Relaxed structures: SnBi4S7

In SnBi4S7, one S atom in 21 (site 2 of 4) was replaced by P, Cl or As. All runs used one cell of 36 atoms, in which the atoms and the lattice relaxed.

SnBi4S7 (P-3m1), relaxed in rVV10:
{"group": "P-3m1", "cell": {"a": 4.099, "c": 21.923}, "sites": [["Bi", "2d", "1/3", "2/3", 0.1656], ["Bi", "2d", "1/3", "2/3", 0.4141], ["S", "1b", 0, 0, 0.5], ["S", "2c", 0, 0, 0.2313], ["S", "2d", "1/3", "2/3", 0.652], ["S", "2d", "1/3", "2/3", 0.9213], ["Sn", "1a", 0, 0, 0]]}

P substituting for S (site 2 of 4) in SnBi4S7 (P-3m1), 1 in 21, spin-polarized, relaxed in r2SCAN+rVV10:
{"group": "P31m", "cell": {"a": 6.961, "c": 22.058}, "sites": [["Bi", "3c", 0, 0.3238, 0.1653], ["Bi", "3c", 0, 0.3335, 0.4154], ["Bi", "3c", 0, 0.6663, 0.8384], ["Bi", "3c", 0, 0.6669, 0.5843], ["P", "1a", 0, 0, 0.2326], ["S", "1a", 0, 0, 0.5], ["S", "1a", 0, 0, 0.7739], ["S", "2b", "1/3", "2/3", 0.2276], ["S", "2b", "1/3", "2/3", 0.4996], ["S", "2b", "1/3", "2/3", 0.7736], ["S", "3c", 0, 0.3258, 0.9234], ["S", "3c", 0, 0.3331, 0.6491], ["S", "3c", 0, 0.6661, 0.3504], ["S", "3c", 0, 0.6845, 0.0702], ["Sn", "1a", 0, 0, 0.0016], ["Sn", "2b", "1/3", "2/3", 0.0003]]}

P substituting for S (site 2 of 4) in SnBi4S7 (P-3m1), 1 in 21, spin-polarized, relaxed in rVV10 (doubtful):
{"group": "P31m", "cell": {"a": 7.089, "c": 21.87}, "sites": [["Bi", "3c", 0, 0.3248, 0.1688], ["Bi", "3c", 0, 0.3334, 0.4133], ["Bi", "3c", 0, 0.6667, 0.5859], ["Bi", "3c", 0, 0.6667, 0.8349], ["P", "1a", 0, 0, 0.2382], ["S", "1a", 0, 0, 0.4991], ["S", "1a", 0, 0, 0.768], ["S", "2b", "1/3", "2/3", 0.2326], ["S", "2b", "1/3", "2/3", 0.4993], ["S", "2b", "1/3", "2/3", 0.7685], ["S", "3c", 0, 0.3303, 0.9206], ["S", "3c", 0, 0.3338, 0.6522], ["S", "3c", 0, 0.6676, 0.3467], ["S", "3c", 0, 0.6777, 0.0742], ["Sn", "1a", 0, 0, 0.0023], ["Sn", "2b", "1/3", "2/3", 0.0009]]}

Cl substituting for S (site 2 of 4) in SnBi4S7 (P-3m1), 1 in 21, relaxed in r2SCAN+rVV10:
{"group": "P31m", "cell": {"a": 7.036, "c": 21.881}, "sites": [["Bi", "3c", 0, 0.3332, 0.4172], ["Bi", "3c", 0, 0.3491, 0.1594], ["Bi", "3c", 0, 0.6662, 0.8354], ["Bi", "3c", 0, 0.6669, 0.5845], ["Cl", "1a", 0, 0, 0.2313], ["S", "1a", 0, 0, 0.5012], ["S", "1a", 0, 0, 0.773], ["S", "2b", "1/3", "2/3", 0.2249], ["S", "2b", "1/3", "2/3", 0.501], ["S", "2b", "1/3", "2/3", 0.7728], ["S", "3c", 0, 0.325, 0.924], ["S", "3c", 0, 0.3334, 0.649], ["S", "3c", 0, 0.6516, 0.0796], ["S", "3c", 0, 0.6655, 0.353], ["Sn", "1a", 0, 0, 0.9913], ["Sn", "2b", "1/3", "2/3", 0.9996]]}

Cl substituting for S (site 2 of 4) in SnBi4S7 (P-3m1), 1 in 21, relaxed in rVV10:
{"group": "P31m", "cell": {"a": 7.156, "c": 21.803}, "sites": [["Bi", "3c", 0, 0.3331, 0.4154], ["Bi", "3c", 0, 0.3511, 0.1626], ["Bi", "3c", 0, 0.6665, 0.8324], ["Bi", "3c", 0, 0.6669, 0.586], ["Cl", "1a", 0, 0, 0.2335], ["S", "1a", 0, 0, 0.501], ["S", "1a", 0, 0, 0.7684], ["S", "2b", "1/3", "2/3", 0.23], ["S", "2b", "1/3", "2/3", 0.5009], ["S", "2b", "1/3", "2/3", 0.7687], ["S", "3c", 0, 0.327, 0.9226], ["S", "3c", 0, 0.3336, 0.6517], ["S", "3c", 0, 0.6567, 0.0816], ["S", "3c", 0, 0.6656, 0.35], ["Sn", "1a", 0, 0, 0.9929], ["Sn", "2b", "1/3", "2/3", 0.999]]}

As substituting for S (site 2 of 4) in SnBi4S7 (P-3m1), 1 in 21, spin-polarized, relaxed in r2SCAN+rVV10:
{"group": "P31m", "cell": {"a": 6.97, "c": 22.079}, "sites": [["As", "1a", 0, 0, 0.2367], ["Bi", "3c", 0, 0.3275, 0.1641], ["Bi", "3c", 0, 0.3334, 0.4163], ["Bi", "3c", 0, 0.6663, 0.8382], ["Bi", "3c", 0, 0.667, 0.5847], ["S", "1a", 0, 0, 0.5005], ["S", "1a", 0, 0, 0.7738], ["S", "2b", "1/3", "2/3", 0.2265], ["S", "2b", "1/3", "2/3", 0.5001], ["S", "2b", "1/3", "2/3", 0.7735], ["S", "3c", 0, 0.3264, 0.9228], ["S", "3c", 0, 0.3331, 0.6493], ["S", "3c", 0, 0.6658, 0.3513], ["S", "3c", 0, 0.6853, 0.0694], ["Sn", "1a", 0, 0, 0.0012], ["Sn", "2b", "1/3", "2/3", 0.9996]]}

As substituting for S (site 2 of 4) in SnBi4S7 (P-3m1), 1 in 21, spin-polarized, relaxed in rVV10 (doubtful):
{"group": "P31m", "cell": {"a": 7.1, "c": 21.91}, "sites": [["As", "1a", 0, 0, 0.2422], ["Bi", "3c", 0, 0.3292, 0.1672], ["Bi", "3c", 0, 0.3333, 0.4144], ["Bi", "3c", 0, 0.6666, 0.5864], ["Bi", "3c", 0, 0.6668, 0.8347], ["S", "1a", 0, 0, 0.4997], ["S", "1a", 0, 0, 0.7679], ["S", "2b", "1/3", "2/3", 0.2312], ["S", "2b", "1/3", "2/3", 0.4999], ["S", "2b", "1/3", "2/3", 0.7686], ["S", "3c", 0, 0.3303, 0.92], ["S", "3c", 0, 0.3338, 0.6524], ["S", "3c", 0, 0.6677, 0.3479], ["S", "3c", 0, 0.6789, 0.0732], ["Sn", "1a", 0, 0, 0.0019], ["Sn", "2b", "1/3", "2/3", 0]]}
